Relaxed point defects in Ag2HgGeSe2S2 (C2)

Each is one defect in a periodic cell, named by the atoms that it adds and removes. Nearby atoms may have rearranged, and its site needn't be the most stable one. Unless it was free, the lattice is the bulk crystal's, which may come from another functional.

Si in place of one Se atom (Ag12Ge6Hg6S12Se11Si, charge -1, atomic moments summing to 0.6 μB), loosely relaxed in r2SCAN+rVV10:
48
Lattice="3.9668 -8.5301 5.2392 3.9668 8.5301 5.2392 -5.0442 0 10.3666" pbc="T T T"
S 0.479 -1.376 1.792
Ag 1.541 -2.419 3.744
Ag 1.428 2.924 3.736
Si -0.155 1.148 4.383
Hg 3.933 -6.058 5.202
Hg 3.957 -0.318 5.237
Se 1.851 4.1 6.092
Se 1.824 -1.539 6.174
Ag -0.141 0.33 6.713
S -2.053 -1.304 7.026
S 4.449 -4.228 7.14
S 4.461 1.543 7.109
Ge 2.697 2.696 7.836
Ge 2.68 -3.041 7.85
Ge 2.764 8.404 7.893
S 0.96 -4.195 8.602
S 0.948 1.544 8.599
Ag -0.92 -2.55 8.826
Ag 5.49 0.216 8.92
Ag -0.997 3.175 8.853
Se -2.911 1.243 9.466
Se 3.575 4.155 9.517
Se 3.595 -1.619 9.556
Hg 1.382 5.416 10.301
Hg 1.676 -6.406 10.404
Hg 1.472 -0.369 10.468
Se -0.719 -1.567 11.294
Se 5.788 1.215 11.334
Se -0.689 4.112 11.291
Ag -2.681 0.27 11.924
Ag 3.963 3.161 11.913
Ag 3.792 -2.713 11.963
S 1.812 -4.214 12.25
S 2.022 1.526 12.268
Ge 0.153 -2.989 13.021
Ge 0.251 2.68 12.967
Ge 0.129 8.371 12.993
S 4.882 -1.326 13.691
S -1.51 1.535 13.702
S -1.624 -4.107 13.783
Ag 3.022 0.314 14.188
Se 1.061 -1.554 14.719
Se 1.132 4.091 14.686
Hg -1.007 5.306 15.604
Se 3.226 1.311 16.586
Ag 1.267 -2.592 17.122
Ag 1.318 3.184 17.155
S 2.385 -1.382 18.966

Si in place of one Se atom (Ag12Ge6Hg6S12Se11Si, charge +1, atomic moments summing to 0.7 μB), loosely relaxed in r2SCAN+rVV10:
48
Lattice="3.9668 -8.5301 5.2392 3.9668 8.5301 5.2392 -5.0442 0 10.3666" pbc="T T T"
S 0.497 -1.308 1.839
Ge -1.2 -0.088 2.651
Ag 1.493 -2.714 3.569
Ag 1.335 2.882 3.941
Si -0.365 1.221 4.529
Se 1.918 -1.685 5.995
Se 1.871 4.171 6.164
Ag 0.077 0.094 6.663
S -1.996 -1.234 6.939
S 4.511 1.553 7.133
S 4.365 -4.371 7.3
Ge 2.736 2.698 7.845
Ge 2.675 -2.989 7.899
S 0.972 1.507 8.517
S 0.879 -4.069 8.621
Ag -1.048 -2.455 8.841
Ag -0.948 3.094 8.857
Ag 5.571 0.252 8.962
Se 3.597 -1.538 9.547
Se -2.865 1.254 9.471
Se 3.568 4.065 9.609
Hg 1.383 5.409 10.259
Hg 1.63 -5.957 10.409
Hg 1.47 -0.309 10.503
Se -0.703 -1.556 11.327
Se -0.68 4.119 11.271
Se 5.795 1.266 11.375
Ag -2.636 0.267 11.917
Ag 3.807 -2.561 11.967
Ag 3.917 3.089 12.042
S 1.916 -4.126 12.337
S 1.947 1.529 12.348
Ge 0.196 8.456 12.943
Ge 0.19 2.733 13.002
Ge 0.17 -2.967 13.053
S -1.59 1.568 13.731
S -1.563 -4.19 13.759
S 4.907 -1.267 13.753
Ag 2.86 0.163 14.217
Se 1.078 4.169 14.699
Se 1.023 -1.663 14.873
Hg -1.084 -6.101 15.531
Hg -1.034 -0.2 15.625
Hg -1.04 5.437 15.593
Se 3.338 1.39 16.484
Ag 1.389 3.145 17.096
Ag 1.22 -2.82 17.271
S 2.434 -1.313 18.856

Li in place of one Hg atom (Ag12Ge6Hg5LiS12Se12, charge -1), loosely relaxed in r2SCAN+rVV10:
48
Lattice="3.9668 -8.5301 5.2392 3.9668 8.5301 5.2392 -5.0442 0 10.3666" pbc="T T T"
S 0.494 -1.365 1.918
Ag 1.535 3.08 3.602
Ag 1.615 -2.614 3.725
Se -0.395 1.251 4.294
Li 3.975 -5.853 5.249
Hg 3.969 -0.359 5.253
Hg 3.972 5.383 5.252
Se 1.806 -1.568 6.136
Se 1.831 4.046 6.07
Ag -0.125 0.311 6.715
S 4.411 -4.178 7.053
S -2.025 -1.322 7.065
S 4.458 1.499 7.131
Ge 2.709 -3.008 7.831
Ge 2.699 2.678 7.834
Ge 2.687 8.384 7.785
S 0.937 -4.164 8.545
S 0.937 1.531 8.568
Ag -1.014 -2.602 8.916
Ag -1.08 3.036 8.919
Ag 5.558 0.266 8.977
Se 3.58 -1.564 9.53
Se -3.043 1.316 9.518
Se 3.574 4.106 9.542
Hg 1.441 -6 10.435
Hg 1.432 -0.342 10.432
Hg 1.441 5.364 10.44
Se -0.714 -1.577 11.314
Se 5.948 1.3 11.318
Se -0.701 4.101 11.311
Ag 3.927 -2.605 11.913
Ag -2.669 0.283 11.858
Ag 3.991 3.006 11.918
S 1.953 -4.149 12.293
S 1.946 1.537 12.271
Ge 0.175 -3.006 13.017
Ge 0.181 2.677 13.018
Ge 0.201 8.389 13.068
S -1.567 1.488 13.721
S -1.511 -4.196 13.796
S 4.919 -1.333 13.78
Ag 3.038 0.321 14.109
Se 1.082 -1.547 14.695
Se 1.062 4.058 14.766
Se 3.276 1.236 16.547
Ag 1.278 -2.584 17.104
Ag 1.363 3.084 17.231
S 2.405 -1.371 18.935

Li in place of one Hg atom (Ag12Ge6Hg5LiS12Se12, charge +1), loosely relaxed in r2SCAN+rVV10:
48
Lattice="3.9668 -8.5301 5.2392 3.9668 8.5301 5.2392 -5.0442 0 10.3666" pbc="T T T"
S 0.654 -1.621 2.02
Ge -0.987 -0.266 2.539
Ag 1.684 3.05 3.651
Ag 1.783 -2.479 4.073
Se -0.275 1.247 4.244
Hg 3.968 5.281 5.248
Hg 3.976 -0.355 5.257
Se 1.818 4.029 6.099
Se 1.81 -1.446 6.378
Ag -0.267 0.411 6.716
S 4.505 -4.072 7.24
S -2.137 -1.186 7.207
S 4.397 1.464 7.21
Ge 2.656 2.685 7.871
Ge 2.76 -2.955 7.986
S 1.083 -4.349 8.533
Ag -0.923 -2.872 8.595
S 0.843 1.583 8.581
Ag 5.349 -0.013 8.968
Ag -0.935 3.34 8.976
Se 3.577 4.22 9.478
Se 3.511 -1.668 9.85
Se -3.909 1.133 9.941
Hg 1.44 -6.286 10.445
Hg 1.433 -0.182 10.426
Hg 1.443 5.449 10.433
Se 6.812 1.148 10.909
Se -0.645 -1.674 10.994
Se -0.7 4.212 11.36
Ag -2.468 -0.027 11.914
Ag 3.825 3.349 11.862
Ag 3.843 -2.882 12.235
S 1.816 -4.336 12.306
S 2.043 1.591 12.256
Ge 0.131 -2.952 12.855
Ge 0.228 2.688 12.975
S -1.592 -4.099 13.6
S 5.025 -1.189 13.634
S -1.499 1.458 13.65
Ag 3.17 0.423 14.113
Se 1.081 -1.427 14.449
Se 1.072 4.052 14.728
Li -1.043 -5.074 15.602
Se 3.145 1.227 16.6
Ag 1.125 -2.444 16.757
Ag 1.201 3.069 17.163
Ge 3.868 -0.273 18.311
S 2.221 -1.619 18.84

Li in place of one Hg atom (Ag12Ge6Hg5LiS12Se12, atomic moments summing to 0.8 μB), loosely relaxed in r2SCAN+rVV10:
48
Lattice="3.9668 -8.5301 5.2392 3.9668 8.5301 5.2392 -5.0442 0 10.3666" pbc="T T T"
S 0.474 -1.328 1.921
Ag 1.615 -2.706 3.594
Ag 1.481 3.104 3.667
Se -0.4 1.256 4.34
Hg 3.975 -0.273 5.257
Hg 3.979 5.385 5.257
Se 1.832 -1.616 6.039
Se 1.837 4.09 6.095
Ag -0.041 0.193 6.737
S 4.4 -4.232 7.045
S -2.025 -1.319 7.057
S 4.499 1.54 7.129
Ge 2.714 -3.007 7.79
Ge 2.716 2.687 7.825
Ge 2.676 8.424 7.808
S 0.946 -4.176 8.509
S 0.961 1.524 8.549
Ag -0.953 -2.587 8.867
Ag 5.538 0.205 8.942
Ag -1.079 2.977 8.911
Se 3.575 -1.592 9.523
Se -3.025 1.287 9.543
Se 3.582 4.102 9.549
Hg 1.445 -5.95 10.441
Hg 1.446 -0.324 10.431
Hg 1.451 5.375 10.436
Se -0.692 -1.6 11.303
Se 5.923 1.276 11.283
Se -0.69 4.089 11.28
Ag 3.887 -2.583 11.946
Ag -2.631 0.222 11.882
Ag 3.991 2.973 11.906
S 1.96 -4.153 12.325
S 1.94 1.535 12.288
Ge 0.182 -2.998 13.047
Ge 0.175 2.686 13.016
Ge 0.214 8.423 13.036
S -1.591 1.523 13.717
S -1.496 -4.239 13.783
S 4.927 -1.332 13.783
Ag 2.953 0.188 14.081
Se 1.064 4.11 14.722
Se 1.064 -1.605 14.795
Li -1.071 -5.879 15.603
Se 3.286 1.239 16.493
Ag 1.43 3.123 17.138
Ag 1.297 -2.705 17.239
S 2.429 -1.343 18.927
